Relaxed crystal structures

GeTe (Pmn21), relaxed in r2SCAN+D4:
{"group": "Pmn2_1", "cell": {"a": 4.143, "b": 6.04, "c": 4.484}, "sites": [["Ge", "2a", 0, 0.2302, 0.065], ["Te", "2a", 0, 0.7553, -0.0222]]}

Ge2TeSe (Pm), relaxed in r2SCAN+D4:
{"group": "Pm", "cell": {"a": 5.945, "b": 4.04, "c": 4.376, "beta": 84.35}, "sites": [["Ge", "1a", 0.225, 0, 0.09], ["Te", "1a", 0.7088, 0, 0.0056], ["Se", "1b", 0.193, 0.5, 0.4765], ["Ge", "1b", 0.7559, 0.5, 0.5629]]}

GeTe (Pnma), relaxed in r2SCAN+D4:
{"group": "Pnma", "cell": {"a": 12.305, "b": 4.183, "c": 4.391}, "sites": [["Ge", "4c", 0.1451, 0.25, 0.1848], ["Te", "4c", 0.3709, 0.25, 0.2561]]}

GeS (P63mc), relaxed in r2SCAN+D4:
{"group": "P6_3mc", "cell": {"a": 3.605, "c": 15.187}, "sites": [["S", "2b", "1/3", "2/3", 0.1016], ["Ge", "2a", 0, 0, 0.1825], ["Ge", "2b", "1/3", "2/3", 0.814], ["S", "2b", "1/3", "2/3", 0.3949]]}
